Relaxed structures from a DFT study of a vacancy of Se beside a vacancy of Se in free-standing monolayer PdSe2 (pentagonal)

They can include metastable forms and reference structures, such as a clean host or a free molecule. Learned potentials proposed many of the starting structures, and made any amorphous part.

A slab (Pd24Se46, charge +2), relaxed in r2SCAN+rVV10:
70
Lattice="16.9274 11.692 0 -16.9274 11.692 0 0 0 18" pbc="T T F"
Se -14.141 10.183 8.122
Se 14.062 10.206 8.128
Se -2.832 16.002 8.144
Se -6.87 7.227 8.22
Se 10.043 7.251 8.217
Se -8.482 10.165 8.213
Se -2.81 10.15 8.204
Se 8.433 10.165 8.234
Se -6.877 13.078 8.216
Se -1.204 13.082 8.217
Se 10.054 13.119 8.226
Se -8.495 16.005 8.227
Se -1.187 18.94 8.152
Se 4.43 18.906 8.216
Se -2.781 4.232 8.342
Se 2.783 4.302 8.331
Se -1.218 7.211 8.267
Se 4.372 7.238 8.336
Se 2.796 10.157 8.315
Se -12.523 13.083 8.306
Se 4.405 13.091 8.275
Se 2.8 16.025 8.294
Se 8.464 16.004 8.272
Pd -11.922 9.46 8.948
Pd 10.68 9.486 8.938
Pd -14.721 12.408 8.948
Pd -6.262 15.314 8.949
Pd -3.409 18.254 8.908
Pd -0.661 21.151 8.859
Pd -9.085 6.547 8.998
Pd -3.45 6.515 8.974
Pd 7.843 6.547 9.003
Pd -6.261 9.463 8.963
Pd -0.617 9.454 9.037
Pd -9.094 12.392 8.991
Pd -3.43 12.389 8.951
Pd 2.189 12.396 9.049
Pd 7.852 12.393 9.01
Pd -0.625 15.331 8.963
Pd 5.02 15.323 9.036
Pd 10.681 15.325 9.05
Pd 2.208 18.27 9.025
Pd -0.581 3.634 9.141
Pd 5.006 3.607 9.065
Pd 2.168 6.532 9.094
Pd 5.02 9.471 9.055
Pd 13.479 12.377 9.054
Se -9.706 8.781 9.726
Se -4.042 8.76 9.705
Se -5.646 11.694 9.725
Se 11.281 11.703 9.696
Se -4.037 14.628 9.687
Se -5.612 17.547 9.668
Se -0.024 17.574 9.734
Se -4.024 20.483 9.672
Se 1.539 20.553 9.657
Se -0.055 5.846 9.849
Se 5.643 5.842 9.788
Se -5.672 5.879 9.782
Se 7.253 8.78 9.778
Se -11.296 11.665 9.774
Se -0.037 11.703 9.783
Se 5.635 11.708 9.786
Se -9.675 14.62 9.77
Se 1.568 14.635 9.796
Se 7.24 14.621 9.786
Se 5.629 17.558 9.777
Se -4.029 2.911 9.878
Se 1.623 2.887 9.874
Se 1.59 8.783 9.857

A slab (Pd24Se46), relaxed in r2SCAN+rVV10:
70
Lattice="16.9274 11.692 0 -16.9274 11.692 0 0 0 18" pbc="T T F"
Se -14.153 10.103 8.109
Se -2.88 4.271 8.244
Se -6.87 7.242 8.249
Se -1.227 7.208 8.242
Se 10.056 7.263 8.223
Se -8.484 10.167 8.222
Se -2.828 10.165 8.227
Se 14.231 10.338 8.235
Se -6.889 13.1 8.24
Se -1.21 13.098 8.243
Se -8.487 16.014 8.24
Se -2.808 16.041 8.194
Se 4.415 18.906 8.219
Se -1.178 19.008 8.238
Se 2.737 4.26 8.343
Se 4.371 7.218 8.307
Se 2.793 10.14 8.306
Se 8.469 10.173 8.256
Se -12.6 13.085 8.278
Se 4.407 13.075 8.277
Se 10.094 13.112 8.274
Se 2.807 16.005 8.274
Se 8.468 16.006 8.272
Pd -14.828 12.341 8.828
Pd -11.92 9.464 8.931
Pd -3.397 18.289 8.94
Pd -0.692 3.566 9.046
Pd 4.976 3.599 9.045
Pd -9.084 6.547 9.002
Pd -3.446 6.541 8.981
Pd 7.844 6.547 9.001
Pd -0.627 9.448 9.018
Pd -6.267 9.481 8.987
Pd 5.017 9.453 9.037
Pd 10.711 9.496 8.956
Pd -9.115 12.396 8.977
Pd -3.436 12.407 8.97
Pd 2.193 12.379 9.047
Pd 7.875 12.391 9.027
Pd -6.258 15.334 8.971
Pd -0.614 15.339 8.997
Pd 5.026 15.305 9.023
Pd 2.204 18.246 9.026
Pd -0.548 21.221 8.955
Pd 2.157 6.498 9.066
Pd 10.678 15.323 9.071
Pd 13.588 12.446 9.17
Se -9.71 8.781 9.732
Se -4.05 8.78 9.739
Se -11.336 11.675 9.727
Se -5.651 11.711 9.736
Se 11.36 11.702 9.721
Se -9.71 14.614 9.747
Se -4.035 14.648 9.707
Se -5.613 17.571 9.699
Se -3.977 20.528 9.658
Se 1.456 2.757 9.764
Se -0.062 5.777 9.768
Se 5.631 5.832 9.78
Se -5.656 5.879 9.786
Se 1.567 8.744 9.819
Se 7.247 8.772 9.763
Se -0.032 11.688 9.777
Se 5.65 11.686 9.769
Se 1.587 14.623 9.789
Se 7.244 14.62 9.783
Se 5.629 17.545 9.757
Se -0.014 17.581 9.768
Se 1.64 20.517 9.758
Se -4.015 2.991 9.891

A slab (Pd24Se46, net moment 2 μB), relaxed in r2SCAN+rVV10:
70
Lattice="16.9274 11.692 0 -16.9274 11.692 0 0 0 18" pbc="T T F"
Se -14.124 10.069 8.045
Se -6.873 7.238 8.225
Se -1.257 7.214 8.231
Se 10.054 7.285 8.219
Se -8.484 10.163 8.163
Se -2.831 10.173 8.198
Se -12.599 13.074 8.229
Se -6.885 13.113 8.178
Se -1.2 13.103 8.234
Se -8.491 16.026 8.2
Se -2.784 16.059 8.181
Se 4.444 18.876 8.183
Se -2.936 4.271 8.269
Se 4.358 7.209 8.339
Se 2.798 10.129 8.338
Se 8.466 10.181 8.3
Se 14.282 10.397 8.272
Se 4.416 13.063 8.319
Se 10.08 13.124 8.33
Se 2.818 15.985 8.279
Se 8.451 15.997 8.293
Se -1.146 19.029 8.27
Se 2.707 4.23 8.364
Pd -14.818 12.271 8.772
Pd -11.895 9.443 8.876
Pd -6.271 9.488 8.94
Pd -9.108 12.394 8.913
Pd -3.435 12.417 8.935
Pd -6.259 15.347 8.923
Pd -3.375 18.308 8.921
Pd -0.761 3.536 9.01
Pd 4.96 3.58 9.032
Pd -9.085 6.547 8.997
Pd 7.844 6.547 8.999
Pd -3.475 6.554 8.986
Pd -0.64 9.449 9.002
Pd 10.726 9.515 8.962
Pd -0.601 15.339 9.001
Pd 2.233 18.232 9.01
Pd -0.477 21.251 8.99
Pd 2.136 6.48 9.078
Pd 5.018 9.441 9.077
Pd 2.194 12.37 9.068
Pd 7.867 12.393 9.083
Pd 5.03 15.298 9.056
Pd 10.651 15.344 9.12
Pd 13.576 12.518 9.221
Se -3.948 20.56 9.63
Se 1.409 2.699 9.723
Se -0.094 5.758 9.731
Se -9.694 8.79 9.7
Se -4.06 8.801 9.718
Se -11.323 11.662 9.665
Se -5.658 11.723 9.681
Se -9.709 14.606 9.696
Se -4.039 14.659 9.665
Se -5.599 17.581 9.66
Se 1.698 20.513 9.731
Se 5.634 5.809 9.776
Se -5.687 5.912 9.812
Se 1.543 8.728 9.822
Se 7.251 8.761 9.797
Se -0.04 11.684 9.771
Se 5.645 11.674 9.822
Se 11.357 11.712 9.765
Se 1.592 14.615 9.803
Se 7.242 14.624 9.833
Se 5.631 17.549 9.769
Se 0.016 17.574 9.771
Se -4.049 3.025 9.955

A slab (Pd24Se46, charge +1, net moment 1 μB), relaxed in r2SCAN+rVV10:
70
Lattice="16.9274 11.692 0 -16.9274 11.692 0 0 0 18" pbc="T T F"
Se -14.15 10.139 8.103
Se -6.868 7.232 8.239
Se -1.227 7.213 8.24
Se 10.055 7.26 8.235
Se -8.481 10.166 8.21
Se -2.821 10.16 8.21
Se 14.139 10.266 8.214
Se -6.881 13.092 8.224
Se -1.209 13.093 8.227
Se -8.486 16.013 8.231
Se -2.823 16.025 8.18
Se 4.423 18.906 8.209
Se -1.189 18.976 8.207
Se -2.839 4.252 8.284
Se 2.766 4.288 8.302
Se 4.378 7.232 8.304
Se 2.799 10.152 8.3
Se 8.456 10.171 8.258
Se -12.559 13.084 8.27
Se 4.41 13.084 8.277
Se 10.078 13.114 8.271
Se 2.806 16.015 8.28
Se 8.471 16.003 8.284
Pd -11.924 9.462 8.93
Pd -14.775 12.38 8.855
Pd -3.406 18.272 8.944
Pd -0.608 21.183 8.928
Pd 4.991 3.605 9.034
Pd -9.084 6.547 9.002
Pd -3.448 6.529 8.975
Pd 7.844 6.548 9.003
Pd -6.264 9.472 8.972
Pd -0.623 9.453 9.015
Pd 5.02 9.463 9.042
Pd 10.696 9.492 8.974
Pd -9.105 12.394 8.972
Pd -3.434 12.4 8.961
Pd 2.193 12.388 9.041
Pd 7.864 12.393 9.034
Pd -6.26 15.325 8.964
Pd -0.619 15.336 8.981
Pd 5.024 15.315 9.03
Pd 2.208 18.259 9.02
Pd -0.636 3.6 9.063
Pd 2.166 6.517 9.054
Pd 13.539 12.41 9.143
Pd 10.682 15.325 9.075
Se -9.712 8.783 9.72
Se -4.045 8.772 9.718
Se -11.318 11.672 9.734
Se -5.65 11.703 9.727
Se 11.322 11.704 9.736
Se -9.696 14.617 9.748
Se -4.038 14.636 9.703
Se -5.616 17.557 9.702
Se -4.004 20.501 9.7
Se 1.597 20.533 9.71
Se 1.546 2.829 9.781
Se -0.053 5.809 9.781
Se 5.633 5.836 9.772
Se -5.661 5.881 9.793
Se 1.579 8.763 9.819
Se 7.247 8.775 9.776
Se -0.032 11.695 9.771
Se 5.641 11.696 9.782
Se 1.58 14.629 9.788
Se 7.24 14.622 9.796
Se -0.015 17.577 9.752
Se 5.627 17.554 9.764
Se -4.015 2.957 9.897

A slab (Pd24Se46, charge +2), relaxed in HSE06:
70
Lattice="17.0428 11.6918 0 -17.0428 11.6918 0 0 0 17" pbc="T T F"
Se 14.114 10.14 7.594
Se -6.927 7.226 7.746
Se 10.103 7.243 7.729
Se -2.819 10.144 7.74
Se -14.225 10.211 7.688
Se -8.531 10.163 7.743
Se 8.495 10.155 7.747
Se -6.934 13.072 7.742
Se -1.229 13.076 7.741
Se 10.106 13.114 7.73
Se -8.542 16.004 7.743
Se -2.857 15.986 7.669
Se -1.215 18.91 7.651
Se 4.449 18.912 7.742
Se 2.831 4.319 7.847
Se -1.234 7.213 7.801
Se 4.407 7.239 7.843
Se 2.832 10.162 7.823
Se -12.614 13.077 7.844
Se 4.43 13.091 7.788
Se 2.831 16.028 7.805
Se 8.532 16.003 7.786
Se -2.759 4.239 7.878
Pd -0.693 21.131 8.312
Pd 10.74 9.476 8.438
Pd -3.449 18.239 8.405
Pd -9.147 6.547 8.499
Pd -3.468 6.515 8.491
Pd 7.897 6.547 8.501
Pd -12.005 9.464 8.469
Pd -6.305 9.462 8.471
Pd -0.615 9.459 8.544
Pd 5.059 9.476 8.548
Pd -14.794 12.431 8.544
Pd -9.153 12.395 8.5
Pd -3.459 12.385 8.463
Pd 2.208 12.401 8.538
Pd 7.902 12.391 8.5
Pd 13.544 12.355 8.457
Pd -6.308 15.311 8.453
Pd -0.635 15.327 8.457
Pd 5.055 15.325 8.529
Pd 10.754 15.322 8.53
Pd 2.218 18.272 8.509
Pd 5.053 3.618 8.565
Pd 2.199 6.548 8.595
Pd -0.555 3.655 8.685
Se 1.51 20.547 9.124
Se -9.782 8.784 9.213
Se -4.081 8.758 9.195
Se -5.68 11.696 9.212
Se 11.363 11.709 9.158
Se -4.082 14.625 9.178
Se -5.656 17.548 9.158
Se -0.016 17.574 9.199
Se -4.08 20.468 9.154
Se -4.069 2.883 9.312
Se -5.7 5.874 9.257
Se -0.034 5.876 9.347
Se 5.691 5.851 9.271
Se 1.607 8.8 9.332
Se 7.293 8.783 9.258
Se -11.357 11.672 9.27
Se -0.021 11.71 9.26
Se 5.684 11.714 9.259
Se -9.744 14.631 9.253
Se 1.57 14.643 9.261
Se 7.281 14.624 9.257
Se 5.677 17.56 9.253
Se 1.68 2.955 9.406

A slab (Pd24Se46, charge +1, net moment 1 μB), relaxed in HSE06:
70
Lattice="17.0428 11.6918 0 -17.0428 11.6918 0 0 0 17" pbc="T T F"
Se 10.113 7.247 7.747
Se -14.23 10.158 7.656
Se 14.196 10.209 7.711
Se -2.846 16.009 7.704
Se 4.443 18.914 7.735
Se -1.221 18.958 7.712
Se -2.824 4.259 7.821
Se 2.818 4.303 7.812
Se -6.923 7.231 7.766
Se -1.239 7.209 7.785
Se 4.413 7.234 7.814
Se -8.529 10.164 7.751
Se -2.829 10.151 7.752
Se 2.833 10.155 7.807
Se 8.517 10.161 7.76
Se -12.642 13.083 7.806
Se -6.938 13.082 7.76
Se -1.232 13.085 7.751
Se 4.433 13.084 7.78
Se 10.135 13.106 7.767
Se -8.536 16.006 7.758
Se 2.836 16.018 7.784
Se 8.539 16.003 7.789
Pd -14.855 12.4 8.419
Pd -3.445 18.256 8.444
Pd -0.637 21.172 8.408
Pd 5.04 3.616 8.538
Pd -9.145 6.548 8.501
Pd -3.464 6.526 8.5
Pd 7.898 6.548 8.503
Pd -12.003 9.467 8.451
Pd -6.306 9.469 8.488
Pd -0.618 9.455 8.526
Pd 5.059 9.469 8.529
Pd 10.755 9.479 8.466
Pd -9.163 12.395 8.495
Pd -3.459 12.393 8.474
Pd 2.212 12.394 8.526
Pd 7.916 12.391 8.509
Pd -6.306 15.318 8.474
Pd -0.629 15.333 8.472
Pd 5.059 15.318 8.513
Pd 2.217 18.261 8.499
Pd -0.609 3.615 8.588
Pd 2.199 6.531 8.555
Pd 13.608 12.388 8.581
Pd 10.756 15.319 8.552
Se -9.787 8.783 9.213
Se -4.082 8.769 9.216
Se 7.289 8.781 9.247
Se -11.383 11.68 9.236
Se -5.679 11.702 9.222
Se -0.015 11.702 9.248
Se 5.69 11.705 9.243
Se 11.395 11.704 9.197
Se -9.765 14.626 9.244
Se -4.079 14.632 9.193
Se 1.581 14.636 9.247
Se -5.658 17.554 9.188
Se -0.008 17.578 9.213
Se 5.675 17.555 9.236
Se -4.064 20.484 9.189
Se 1.576 20.528 9.178
Se -4.06 2.937 9.344
Se 1.599 2.887 9.288
Se -0.026 5.829 9.285
Se 5.683 5.849 9.256
Se -5.689 5.873 9.267
Se 1.599 8.778 9.295
Se 7.282 14.623 9.251

A slab (Pd24Se46, net moment 2 μB), relaxed in HSE06:
70
Lattice="17.0428 11.6918 0 -17.0428 11.6918 0 0 0 17" pbc="T T F"
Se 14.164 10.225 7.634
Se -1.274 18.901 7.588
Se 10.102 7.218 7.713
Se -14.196 10.183 7.65
Se 8.495 10.163 7.725
Se 10.117 13.099 7.741
Se -2.856 15.983 7.694
Se 4.432 18.942 7.73
Se -6.913 7.226 7.782
Se 4.432 7.237 7.825
Se -2.827 10.138 7.782
Se -8.52 10.16 7.781
Se 2.832 10.165 7.805
Se -12.599 13.12 7.837
Se -6.926 13.071 7.783
Se -1.241 13.073 7.756
Se 4.428 13.097 7.757
Se -8.536 16 7.785
Se 2.83 16.037 7.761
Se 8.532 16.012 7.763
Se -2.786 4.231 7.872
Se 2.834 4.321 7.901
Se -1.203 7.2 7.868
Pd -0.696 21.135 8.304
Pd 10.73 9.457 8.409
Pd -3.474 18.228 8.391
Pd -9.145 6.548 8.499
Pd -3.445 6.505 8.534
Pd 7.898 6.548 8.509
Pd -11.991 9.479 8.464
Pd -6.298 9.458 8.514
Pd 5.059 9.479 8.524
Pd -14.79 12.429 8.454
Pd -9.147 12.392 8.527
Pd -3.46 12.379 8.498
Pd 2.213 12.409 8.51
Pd 7.9 12.397 8.481
Pd 13.544 12.36 8.54
Pd -6.304 15.31 8.491
Pd -0.632 15.325 8.452
Pd 5.051 15.33 8.488
Pd 10.744 15.309 8.532
Pd 2.199 18.284 8.462
Pd 5.066 3.639 8.601
Pd 2.228 6.561 8.617
Pd -0.615 9.464 8.554
Pd -0.551 3.654 8.689
Se -0.042 17.59 9.132
Se -4.079 20.469 9.104
Se 1.54 20.559 9.12
Se -4.077 8.75 9.24
Se -9.779 8.776 9.236
Se 7.289 8.79 9.232
Se 5.68 11.72 9.229
Se 11.354 11.671 9.166
Se -4.077 14.622 9.207
Se 7.274 14.63 9.222
Se 1.581 14.652 9.222
Se -5.677 17.552 9.19
Se 5.666 17.564 9.215
Se -4.091 2.915 9.342
Se -5.678 5.846 9.264
Se 5.693 5.877 9.303
Se 1.608 8.804 9.315
Se -11.365 11.687 9.26
Se -5.674 11.69 9.251
Se -0.005 11.715 9.253
Se -9.743 14.623 9.288
Se 1.63 2.87 9.363
Se 0.025 5.886 9.412

A slab (Pd24Se46), relaxed in HSE06:
70
Lattice="17.0428 11.6918 0 -17.0428 11.6918 0 0 0 17" pbc="T T F"
Se -14.228 10.128 7.643
Se -2.842 16.018 7.728
Se 4.43 18.92 7.742
Se -1.241 18.968 7.73
Se -2.856 4.262 7.794
Se 2.808 4.295 7.812
Se -6.922 7.232 7.775
Se -1.233 7.204 7.784
Se 4.419 7.233 7.798
Se 10.115 7.244 7.758
Se -8.528 10.162 7.751
Se -2.835 10.152 7.76
Se 2.83 10.154 7.803
Se 8.525 10.166 7.778
Se 14.244 10.258 7.759
Se -12.65 13.099 7.779
Se -6.937 13.087 7.762
Se -1.237 13.089 7.763
Se 4.432 13.083 7.787
Se 10.144 13.095 7.802
Se -8.532 16.01 7.767
Se 2.835 16.014 7.781
Se 8.535 16.002 7.795
Pd -11.999 9.474 8.441
Pd -14.871 12.387 8.36
Pd -0.62 21.186 8.439
Pd 5.039 3.621 8.527
Pd -9.146 6.547 8.504
Pd -3.457 6.529 8.501
Pd 2.203 6.527 8.542
Pd 7.896 6.548 8.507
Pd -6.307 9.471 8.493
Pd -0.622 9.452 8.518
Pd 5.055 9.467 8.525
Pd 10.757 9.476 8.482
Pd -9.165 12.395 8.484
Pd -3.461 12.394 8.482
Pd 2.211 12.392 8.526
Pd 7.916 12.392 8.526
Pd -6.305 15.321 8.486
Pd -0.629 15.334 8.488
Pd 5.057 15.316 8.515
Pd -3.452 18.259 8.463
Pd 2.206 18.257 8.501
Pd -0.629 3.6 8.554
Pd 13.624 12.399 8.64
Pd 10.751 15.313 8.565
Se 1.549 2.837 9.236
Se -9.785 8.784 9.214
Se -4.085 8.771 9.224
Se 7.281 8.778 9.246
Se -11.392 11.692 9.207
Se -5.682 11.703 9.222
Se -0.014 11.697 9.246
Se 5.687 11.701 9.248
Se 11.405 11.689 9.229
Se -9.774 14.621 9.234
Se -4.08 14.632 9.206
Se 1.584 14.634 9.247
Se -5.668 17.555 9.212
Se -0.018 17.583 9.219
Se 5.672 17.555 9.232
Se -4.053 20.493 9.189
Se 1.605 20.524 9.204
Se -0.01 5.815 9.27
Se -5.679 5.867 9.263
Se 5.678 5.852 9.255
Se 1.59 8.767 9.278
Se 7.278 14.625 9.258
Se -4.061 2.966 9.357

A slab (Pd24Se46, charge -1, net moment 3 μB), relaxed in r2SCAN+rVV10:
70
Lattice="16.9274 11.692 0 -16.9274 11.692 0 0 0 18" pbc="T T F"
Se -14.134 10.099 8.035
Se -8.474 10.155 8.15
Se -12.515 13.123 8.148
Se -6.864 13.103 8.147
Se -6.867 7.224 8.231
Se 10.046 7.264 8.196
Se -2.825 10.159 8.199
Se -1.202 13.093 8.222
Se -8.481 16.027 8.193
Se -2.8 16.033 8.164
Se 4.418 18.902 8.189
Se -1.201 18.974 8.18
Se -2.887 4.253 8.307
Se -1.22 7.209 8.271
Se 4.388 7.225 8.324
Se 2.8 10.148 8.327
Se 8.442 10.185 8.296
Se 14.215 10.371 8.267
Se 4.414 13.076 8.322
Se 2.813 16 8.274
Se 8.458 15.993 8.302
Se 2.748 4.274 8.362
Se 10.067 13.098 8.37
Pd -14.73 12.345 8.737
Pd -11.902 9.462 8.863
Pd -6.265 9.475 8.935
Pd -9.082 12.39 8.892
Pd -3.432 12.401 8.93
Pd -6.255 15.333 8.914
Pd -3.415 18.272 8.899
Pd -0.566 21.174 8.934
Pd 5.007 3.612 9.013
Pd -9.085 6.548 8.993
Pd -3.451 6.541 8.992
Pd 7.844 6.548 8.995
Pd -0.632 9.456 9.012
Pd 10.68 9.483 8.978
Pd -0.609 15.331 8.981
Pd 2.209 18.246 9
Pd -0.677 3.611 9.064
Pd 2.174 6.517 9.093
Pd 5.015 9.455 9.075
Pd 2.192 12.386 9.06
Pd 7.842 12.397 9.096
Pd 5.024 15.312 9.052
Pd 10.658 15.326 9.129
Pd 13.491 12.448 9.258
Se -11.307 11.69 9.619
Se -3.989 20.516 9.631
Se 1.474 2.728 9.728
Se -9.7 8.794 9.684
Se -4.054 8.787 9.716
Se -5.655 11.711 9.666
Se -9.682 14.602 9.692
Se -4.041 14.639 9.664
Se -5.629 17.563 9.667
Se -0.022 17.577 9.723
Se 1.645 20.531 9.691
Se -0.04 5.813 9.812
Se 5.642 5.831 9.792
Se -5.662 5.887 9.802
Se 1.56 8.756 9.829
Se 7.242 8.761 9.796
Se -0.038 11.694 9.768
Se 5.624 11.685 9.84
Se 11.277 11.665 9.841
Se 1.585 14.628 9.791
Se 7.233 14.632 9.838
Se 5.625 17.563 9.756
Se -4.039 2.998 9.965

A slab (Pd24Se46, charge -1, net moment 3 μB), relaxed in HSE06:
70
Lattice="17.0428 11.6918 0 -17.0428 11.6918 0 0 0 17" pbc="T T F"
Se -14.211 10.104 7.602
Se 10.106 7.245 7.725
Se -8.522 10.156 7.719
Se -12.592 13.123 7.699
Se -6.92 13.095 7.722
Se -8.529 16.016 7.747
Se -2.828 16.016 7.717
Se -1.242 18.942 7.694
Se 4.435 18.912 7.731
Se -2.884 4.271 7.817
Se -6.923 7.231 7.769
Se -1.231 7.215 7.809
Se 4.424 7.222 7.825
Se 2.83 10.15 7.818
Se -2.84 10.157 7.757
Se 8.507 10.174 7.795
Se 14.277 10.306 7.765
Se -1.234 13.085 7.758
Se 4.434 13.077 7.808
Se 2.841 16.002 7.776
Se 8.523 15.997 7.803
Se 2.792 4.28 7.869
Se 10.123 13.087 7.859
Pd -14.814 12.359 8.308
Pd -11.981 9.467 8.403
Pd -9.142 12.392 8.443
Pd -3.456 18.257 8.424
Pd -0.591 21.153 8.431
Pd 5.051 3.623 8.53
Pd -9.147 6.548 8.5
Pd -3.467 6.543 8.507
Pd 7.897 6.547 8.503
Pd -6.307 9.474 8.475
Pd -0.631 9.463 8.521
Pd 5.051 9.46 8.547
Pd 10.742 9.472 8.474
Pd -3.46 12.397 8.471
Pd 2.21 12.39 8.534
Pd -6.301 15.327 8.459
Pd -0.619 15.324 8.484
Pd 5.057 15.312 8.527
Pd 2.217 18.244 8.494
Pd -0.659 3.633 8.569
Pd 2.206 6.53 8.581
Pd 7.893 12.395 8.56
Pd 10.731 15.32 8.596
Pd 13.565 12.428 8.691
Se -11.373 11.699 9.141
Se -4.042 20.508 9.134
Se 1.516 2.789 9.236
Se -9.774 8.79 9.197
Se -4.091 8.784 9.227
Se -5.684 11.709 9.196
Se -0.016 11.702 9.248
Se -9.758 14.612 9.21
Se -4.08 14.637 9.188
Se 1.59 14.63 9.247
Se -5.673 17.565 9.181
Se -0.019 17.573 9.194
Se 5.673 17.557 9.231
Se 1.634 20.516 9.183
Se -0.009 5.844 9.307
Se 5.687 5.849 9.281
Se -5.686 5.875 9.27
Se 1.577 8.77 9.289
Se 7.279 8.771 9.259
Se 5.671 11.693 9.283
Se 11.344 11.665 9.301
Se 7.272 14.632 9.283
Se -4.082 2.991 9.397

A slab (Pd24Se46, charge -2, net moment 2 μB), relaxed in r2SCAN+rVV10:
70
Lattice="16.9274 11.692 0 -16.9274 11.692 0 0 0 18" pbc="T T F"
Se -14.134 10.062 8.013
Se -8.479 10.153 8.136
Se -6.873 13.116 8.126
Se -6.87 7.227 8.237
Se 10.042 7.276 8.193
Se -2.831 10.164 8.188
Se -12.561 13.122 8.16
Se -1.196 13.099 8.219
Se -8.485 16.035 8.187
Se -2.779 16.053 8.15
Se 4.419 18.89 8.187
Se -1.184 19.011 8.206
Se -2.936 4.264 8.287
Se -1.227 7.203 8.259
Se 8.45 10.19 8.332
Se 14.321 10.469 8.285
Se 2.819 15.981 8.277
Se 8.45 15.989 8.317
Se 2.708 4.236 8.422
Se 4.378 7.211 8.35
Se 2.795 10.133 8.356
Se 4.416 13.062 8.356
Se 10.074 13.101 8.407
Pd -14.777 12.296 8.702
Pd -11.894 9.457 8.842
Pd -6.269 9.486 8.924
Pd -9.09 12.391 8.868
Pd -3.432 12.411 8.908
Pd -6.252 15.344 8.893
Pd -3.401 18.292 8.879
Pd -0.5 21.215 8.933
Pd 4.988 3.6 9.028
Pd -9.085 6.547 9
Pd 7.842 6.547 9.002
Pd -3.456 6.556 8.991
Pd -0.642 9.45 9.004
Pd 10.697 9.494 8.975
Pd -0.602 15.336 8.985
Pd 2.213 18.23 9.003
Pd -0.746 3.568 9.064
Pd 2.158 6.494 9.115
Pd 5.01 9.442 9.106
Pd 2.189 12.375 9.083
Pd 7.848 12.396 9.133
Pd 5.026 15.301 9.072
Pd 10.651 15.329 9.159
Pd 13.536 12.493 9.298
Se -11.316 11.685 9.595
Se -5.658 11.725 9.639
Se -4.036 14.653 9.638
Se -5.619 17.575 9.65
Se -3.95 20.549 9.578
Se 1.362 2.626 9.715
Se -9.693 8.797 9.683
Se -4.061 8.806 9.715
Se -9.692 14.596 9.672
Se -0.017 17.581 9.732
Se 1.691 20.521 9.71
Se -0.059 5.774 9.784
Se 5.642 5.818 9.81
Se -5.661 5.898 9.811
Se 1.535 8.733 9.841
Se 7.241 8.752 9.816
Se -0.048 11.687 9.768
Se 11.322 11.665 9.84
Se 1.587 14.621 9.801
Se 5.626 17.559 9.761
Se 5.629 11.671 9.872
Se 7.235 14.634 9.864
Se -4.035 3.035 9.987

A slab (Pd24Se46, charge -2), relaxed in HSE06:
70
Lattice="17.0428 11.6918 0 -17.0428 11.6918 0 0 0 17" pbc="T T F"
Se -14.2 9.958 7.524
Se -8.54 10.16 7.65
Se -3.089 4.309 7.731
Se -1.311 7.207 7.693
Se -6.941 7.251 7.749
Se 10.119 7.321 7.748
Se -2.863 10.197 7.703
Se -12.815 13.044 7.743
Se -6.958 13.151 7.668
Se -8.547 16.037 7.704
Se -2.744 16.126 7.743
Se 4.472 18.833 7.689
Se 14.653 10.627 7.824
Se -1.213 13.122 7.771
Se 2.858 15.934 7.806
Se 8.499 15.985 7.835
Se 4.349 7.158 7.887
Se 2.816 10.079 7.887
Se 8.577 10.184 7.898
Se 4.441 13.023 7.891
Se 10.16 13.125 7.944
Se -1.109 19.13 7.937
Se 2.582 4.072 7.988
Pd -15.061 12.067 8.243
Pd -11.951 9.422 8.313
Pd -9.192 12.398 8.347
Pd -6.326 9.515 8.415
Pd -3.461 12.449 8.409
Pd -6.299 15.383 8.403
Pd -3.35 18.389 8.428
Pd -1.003 3.379 8.462
Pd 4.914 3.532 8.534
Pd -9.149 6.545 8.498
Pd 7.894 6.545 8.502
Pd -3.521 6.596 8.472
Pd -0.671 9.433 8.457
Pd 10.873 9.558 8.469
Pd -0.585 15.349 8.547
Pd 2.266 18.185 8.527
Pd -0.252 21.403 8.539
Pd 2.095 6.393 8.576
Pd 5.044 9.399 8.602
Pd 2.205 12.332 8.595
Pd 5.07 15.267 8.584
Pd 7.936 12.384 8.653
Pd 10.695 15.36 8.685
Pd 13.805 12.716 8.758
Se -3.837 20.711 9.015
Se -0.147 5.652 9.066
Se -11.416 11.656 9.056
Se -5.697 11.758 9.111
Se -9.833 14.597 9.104
Se -4.072 14.702 9.117
Se -5.605 17.625 9.119
Se 1.135 2.464 9.179
Se -9.756 8.797 9.162
Se -4.115 8.847 9.194
Se -0.043 11.66 9.234
Se 5.685 17.531 9.248
Se 5.669 5.769 9.257
Se -5.728 5.949 9.308
Se 1.488 8.655 9.262
Se 7.292 8.745 9.3
Se 5.702 11.631 9.335
Se 11.559 11.738 9.259
Se 1.608 14.586 9.299
Se 7.284 14.622 9.349
Se 0.056 17.575 9.309
Se 1.834 20.472 9.269
Se -4.1 3.133 9.476
